Relaxed structures: PtPd3Bi8

Films of PtPd3Bi8 with (0001) faces were cut to different thicknesses. Each has the bulk's composition, and bare surfaces. Indices refer to the conventional cell of the ordered crystal (R-3). On the cubic axes of the simpler crystal in which Pd and Pt aren't told apart, (0001) is of the type {111}. The in-plane lattice was held at the bulk's, and all atoms relaxed.

The (0001) surface of PtPd3Bi8 (R-3), 3.9 Å film, relaxed in r2SCAN:
12
Lattice="9.5477 0 0 -4.7739 8.2686 0 0 0 15.9012" pbc="T T F"
Bi 0 0 7.042
Bi 4.774 0.014 7.035
Bi 2.399 4.127 7.035
Bi 7.149 4.127 7.035
Pd 0 2.756 7.951
Pt 4.774 2.756 7.951
Pd -2.387 6.89 7.951
Pd 2.387 6.89 7.951
Bi 2.399 1.385 8.866
Bi 7.149 1.385 8.866
Bi 0 5.512 8.859
Bi 4.774 5.498 8.866

The (0001) surface of PtPd3Bi8 (R-3), 3.9 Å film, relaxed in PBEsol:
12
Lattice="9.4677 0 0 -4.7339 8.1993 0 0 0 15.9012" pbc="T T F"
Bi 0 0 7.046
Bi 4.734 0.009 7.041
Bi 2.375 4.095 7.041
Bi 7.093 4.095 7.041
Pd 0 2.733 7.951
Pt 4.734 2.733 7.951
Pd -2.367 6.833 7.951
Pd 2.367 6.833 7.951
Bi 2.375 1.371 8.86
Bi 7.093 1.371 8.86
Bi 0 5.466 8.855
Bi 4.734 5.457 8.86

The (0001) surface of PtPd3Bi8 (R-3), 7.8 Å film, relaxed in r2SCAN:
24
Lattice="9.5477 0 0 -4.7739 8.2686 0 0 0 19.8025" pbc="T T F"
Bi 0 0 6.156
Bi 6.678 0.984 7.144
Bi 2.287 1.993 7.144
Bi 5.356 5.291 7.144
Pd -0.444 2.325 7.712
Pd 2.983 6.722 7.712
Pd -2.538 7.491 7.712
Pt 4.774 2.756 8.206
Bi 0 5.512 8.348
Bi 3.91 0.498 9.557
Bi 7.161 3.137 9.557
Bi 3.251 4.633 9.557
Bi 0.864 2.258 10.245
Bi -3.251 6.392 10.245
Bi 2.387 7.888 10.245
Bi 0 5.512 11.454
Pt 0 0 11.596
Pd 5.218 0.431 12.09
Pd 2.538 3.534 12.09
Pd 6.565 4.303 12.09
Bi 2.487 0.763 12.658
Bi 7.643 1.772 12.658
Bi 4.191 5.733 12.658
Bi 4.774 2.756 13.647

The (0001) surface of PtPd3Bi8 (R-3), 7.8 Å film, relaxed in PBEsol:
24
Lattice="9.4677 0 0 -4.7339 8.1993 0 0 0 19.8025" pbc="T T F"
Bi 0 0 6.21
Bi 6.606 0.96 7.168
Bi 2.262 1.998 7.168
Bi 5.333 5.241 7.168
Pd -0.46 2.345 7.713
Pd 2.933 6.629 7.713
Pd -2.473 7.425 7.713
Pt 4.734 2.733 8.209
Bi 0 5.466 8.339
Bi 3.888 0.491 9.587
Bi 7.098 3.121 9.587
Bi 3.215 4.587 9.587
Bi 0.846 2.242 10.215
Bi -3.215 6.346 10.215
Bi 2.369 7.811 10.215
Bi 0 5.466 11.464
Pt 0 0 11.594
Pd 5.194 0.388 12.09
Pd 2.473 3.507 12.09
Pd 6.534 4.304 12.09
Bi 2.472 0.735 12.634
Bi 7.595 1.773 12.634
Bi 4.135 5.691 12.634
Bi 4.734 2.733 13.593

The (0001) surface of PtPd3Bi8 (R-3), 11.7 Å film, relaxed in r2SCAN:
36
Lattice="9.5477 0 0 -4.7739 8.2686 0 0 0 23.7039" pbc="T T F"
Bi 0 0 5.793
Bi 6.627 0.782 6.995
Bi 2.137 2.138 6.995
Bi 5.557 5.349 6.995
Pt 4.774 2.756 8.028
Pd -0.478 1.636 8.066
Pd 3.596 7.036 8.066
Pd -3.118 7.865 8.066
Bi 0 5.512 8.2
Bi 4.037 0.271 9.207
Bi 7.294 3.361 9.207
Bi 2.99 4.636 9.207
Bi 7.344 0.232 10.251
Bi 1.303 1.792 10.251
Bi 5.675 6.244 10.251
Bi 0 5.512 11.314
Pt 0 0 11.852
Pd 4.774 0 11.852
Pd -2.387 4.134 11.852
Pd 2.387 4.134 11.852
Bi 4.774 2.756 12.39
Bi -0.901 2.024 13.453
Bi 3.471 6.476 13.453
Bi -2.57 8.037 13.453
Bi 1.784 3.632 14.497
Bi -2.52 4.908 14.497
Bi 0.737 7.997 14.497
Bi 4.774 2.756 15.504
Pd 7.891 0.404 15.638
Pd 1.178 1.232 15.638
Pd 5.252 6.632 15.638
Pt 0 5.512 15.676
Bi -0.783 2.92 16.708
Bi 2.636 6.131 16.708
Bi -1.854 7.487 16.708
Bi 0 0 17.911

The (0001) surface of PtPd3Bi8 (R-3), 11.7 Å film, relaxed in PBEsol:
36
Lattice="9.4677 0 0 -4.7339 8.1993 0 0 0 23.7039" pbc="T T F"
Bi 0 0 5.845
Bi 6.535 0.723 7.053
Bi 2.092 2.178 7.053
Bi 5.574 5.298 7.053
Pt 4.734 2.733 8.032
Pd -0.493 1.602 8.105
Pd 3.593 6.971 8.105
Pd -3.1 7.826 8.105
Bi 0 5.466 8.187
Bi 4.001 0.277 9.234
Bi 7.228 3.326 9.234
Bi 2.973 4.596 9.234
Bi 7.251 0.183 10.288
Bi 1.267 1.828 10.288
Bi 5.684 6.188 10.288
Bi 0 5.466 11.312
Pt 0 0 11.852
Pd 4.734 0 11.852
Pd -2.367 4.1 11.852
Pd 2.367 4.1 11.852
Bi 4.734 2.733 12.391
Bi -0.95 2.012 13.416
Bi 3.467 6.371 13.416
Bi -2.517 8.016 13.416
Bi 1.76 3.603 14.47
Bi -2.494 4.873 14.47
Bi 0.733 7.922 14.47
Bi 4.734 2.733 15.517
Pd 7.834 0.374 15.599
Pd 1.14 1.228 15.599
Pd 5.227 6.598 15.599
Pt 0 5.466 15.672
Bi -0.84 2.901 16.651
Bi 2.642 6.021 16.651
Bi -1.802 7.476 16.651
Bi 0 0 17.859
